Relaxed structures: R-3m RbTbSe2(10-14) on Pnma PbBr2(101)

3 cells of RbTbSe2(10-14) on 2 of PbBr2(101), with [20-2-1] along [010]; the film is strained by +2.0% and −1.3% in the plane and +0.0% along its normal. The learned potential PET-MAD placed the film on the substrate, for up to three pairs of terminations. DFT then relaxed up to 6 Å on each side of the interface, with the rest of the substrate held and the rest of the film rigid, and the same atoms of each slab alone.

The interface (48 Br, 24 Pb, 18 Rb, 36 Se and 18 Tb atoms), relaxed in r2SCAN+rVV10:
144
Lattice="9.4634 0 0 0 12.4835 0 0 0 50.4" pbc="T T F"
Br 1.183 12.004 7.141
Br 5.915 12.004 7.141
Br 1.182 6.508 7.776
Br 5.914 6.508 7.776
Pb 3.54 4.741 8.113
Pb 8.272 4.741 8.113
Br 3.549 9.246 8.835
Br 8.281 9.246 8.835
Pb 3.547 12.103 8.9
Pb 8.278 12.103 8.9
Br 1.185 2.843 9.035
Br 5.916 2.843 9.035
Pb 1.179 8.544 10.745
Pb 5.91 8.544 10.745
Br 3.552 5.482 10.79
Br 8.284 5.482 10.79
Br 1.183 11.417 11.072
Br 5.915 11.417 11.072
Br 3.55 1.688 11.653
Br 8.281 1.688 11.653
Pb 1.18 3.462 11.975
Pb 5.912 3.462 11.975
Br 3.549 9.017 12.618
Br 8.28 9.017 12.618
Br 1.183 6.404 13.404
Br 5.915 6.404 13.404
Pb 3.549 11.917 14.086
Pb 8.28 11.917 14.086
Br 1.183 1.313 14.366
Br 5.915 1.313 14.366
Br 3.549 4.04 14.977
Br 8.28 4.04 14.977
Pb 3.549 7.012 15.204
Pb 8.28 7.012 15.204
Br 1.183 10.099 15.195
Br 5.915 10.099 15.195
Br 3.549 0.182 16.971
Br 8.28 0.182 16.971
Pb 1.183 3.269 16.962
Pb 5.915 3.269 16.962
Br 1.183 6.241 17.189
Br 5.915 6.241 17.189
Br 3.549 8.968 17.8
Br 8.28 8.968 17.8
Pb 1.183 10.847 18.08
Pb 5.915 10.847 18.08
Br 3.549 3.876 18.762
Br 8.28 3.876 18.762
Br 1.183 1.264 19.548
Br 5.915 1.264 19.548
Pb 3.57 6.668 20.333
Pb 8.234 6.713 20.381
Br 1.169 8.536 20.55
Br 5.926 8.569 20.619
Br 3.611 11.399 20.971
Br 8.238 11.411 21.006
Pb 3.548 1.868 21.298
Br 5.828 4.801 21.31
Pb 8.261 1.909 21.407
Br 1.338 4.821 21.466
Pb 1.163 10.76 22.865
Pb 5.854 10.74 23.129
Br 1.086 1.136 23.214
Br 5.999 1.113 23.271
Br 8.292 7.376 23.319
Br 3.545 7.569 23.489
Br 8.333 3.784 24.267
Pb 1.303 5.603 24.394
Pb 5.869 5.578 24.362
Br 3.505 3.635 24.569
Br 8.384 10.687 24.708
Br 3.434 11.412 24.748
Rb 8.466 8.051 27.051
Se 5.663 5.834 27.193
Se 5.638 1.635 27.355
Se 5.658 9.918 27.355
Rb 8.437 3.629 27.499
Se 1.714 5.827 27.486
Rb 8.442 12.189 27.484
Tb 3.725 3.61 27.564
Tb 3.769 12.025 27.619
Se 1.74 1.619 27.708
Tb 3.72 7.984 27.692
Se 1.715 9.948 27.739
Se 3.684 3.767 30.391
Se 3.685 7.844 30.436
Rb 6.478 5.81 30.535
Se 3.693 12.024 30.461
Tb 1.712 1.63 30.578
Rb 6.419 1.634 30.615
Tb 1.646 5.795 30.586
Tb 1.663 9.975 30.586
Rb 6.468 9.963 30.59
Se 9.16 7.869 30.747
Se 9.169 3.714 30.78
Se 9.168 12.056 30.792
Se 1.735 1.642 33.475
Se 1.735 5.803 33.475
Se 1.735 9.964 33.475
Rb 4.472 3.717 33.682
Tb 9.206 3.712 33.679
Rb 4.472 7.878 33.682
Tb 9.206 7.873 33.679
Rb 4.472 12.039 33.682
Tb 9.206 12.034 33.679
Se 7.212 1.628 33.888
Se 7.212 5.789 33.888
Se 7.212 9.95 33.888
Se 9.245 3.722 36.581
Se 9.245 7.884 36.581
Se 9.245 12.045 36.581
Rb 2.519 1.637 36.789
Tb 7.253 1.631 36.786
Rb 2.519 5.798 36.789
Tb 7.253 5.792 36.786
Rb 2.519 9.959 36.789
Tb 7.253 9.954 36.786
Se 5.259 3.708 36.994
Se 5.259 7.87 36.994
Se 5.259 12.031 36.994
Se 7.293 1.63 39.705
Se 7.293 5.791 39.705
Se 7.293 9.952 39.705
Rb 0.529 3.71 39.915
Tb 5.337 3.708 39.904
Rb 0.529 7.871 39.915
Tb 5.337 7.869 39.904
Rb 0.529 12.032 39.915
Tb 5.337 12.03 39.904
Se 3.308 1.63 39.983
Se 3.308 5.791 39.983
Se 3.308 9.952 39.983
Tb 3.213 1.631 42.739
Tb 3.213 5.792 42.739
Tb 3.213 9.953 42.739
Se 5.236 3.711 42.788
Se 5.236 7.872 42.788
Se 5.236 12.033 42.788
Rb 8.013 1.629 43.218
Se 1.374 3.712 43.204
Rb 8.013 5.79 43.218
Se 1.374 7.873 43.204
Rb 8.013 9.952 43.218
Se 1.374 12.034 43.204

The strained slab of R-3m RbTbSe2(10-14) alone (18 Rb, 36 Se and 18 Tb atoms), relaxed in r2SCAN+rVV10:
72
Lattice="9.4634 0 0 0 12.4835 0 0 0 30.24" pbc="T T F"
Rb 8.482 3.719 7.141
Rb 8.483 7.882 7.135
Rb 8.482 12.039 7.138
Se 5.661 1.638 7.164
Se 5.661 5.8 7.166
Se 5.661 9.961 7.165
Se 1.788 1.638 7.569
Tb 3.813 3.719 7.631
Se 1.788 5.799 7.569
Tb 3.813 7.88 7.632
Se 1.788 9.96 7.569
Tb 3.813 12.042 7.631
Se 3.72 3.718 10.382
Se 3.72 7.879 10.382
Se 3.72 12.04 10.382
Tb 1.684 1.637 10.461
Rb 6.496 1.636 10.455
Tb 1.683 5.798 10.46
Rb 6.496 5.798 10.456
Tb 1.683 9.96 10.46
Rb 6.494 9.96 10.456
Se 9.185 3.717 10.647
Se 9.184 7.878 10.646
Se 9.185 12.04 10.647
Se 1.762 1.64 13.366
Se 1.762 5.802 13.366
Se 1.762 9.963 13.366
Rb 4.499 3.716 13.574
Tb 9.233 3.71 13.57
Rb 4.499 7.877 13.574
Tb 9.233 7.872 13.57
Rb 4.499 12.038 13.574
Tb 9.233 12.033 13.57
Se 7.239 1.626 13.779
Se 7.239 5.788 13.779
Se 7.239 9.949 13.779
Se 9.273 3.721 16.473
Se 9.273 7.882 16.473
Se 9.273 12.043 16.473
Rb 2.546 1.635 16.68
Tb 7.281 1.63 16.677
Rb 2.546 5.796 16.68
Tb 7.281 5.791 16.677
Rb 2.546 9.957 16.68
Tb 7.281 9.952 16.677
Se 5.286 3.707 16.886
Se 5.286 7.868 16.886
Se 5.286 12.029 16.886
Se 7.32 1.628 19.596
Se 7.32 5.789 19.596
Se 7.32 9.95 19.596
Rb 0.557 3.708 19.806
Tb 5.365 3.706 19.795
Rb 0.557 7.87 19.806
Tb 5.365 7.868 19.795
Rb 0.557 12.031 19.806
Tb 5.365 12.029 19.795
Se 3.335 1.628 19.874
Se 3.335 5.789 19.874
Se 3.335 9.95 19.874
Tb 3.24 1.63 22.63
Tb 3.24 5.791 22.63
Tb 3.24 9.952 22.63
Se 5.263 3.709 22.679
Se 5.263 7.87 22.679
Se 5.263 12.032 22.679
Rb 8.041 1.628 23.109
Se 1.402 3.71 23.095
Rb 8.041 5.789 23.109
Se 1.402 7.871 23.095
Rb 8.041 9.95 23.109
Se 1.402 12.032 23.095
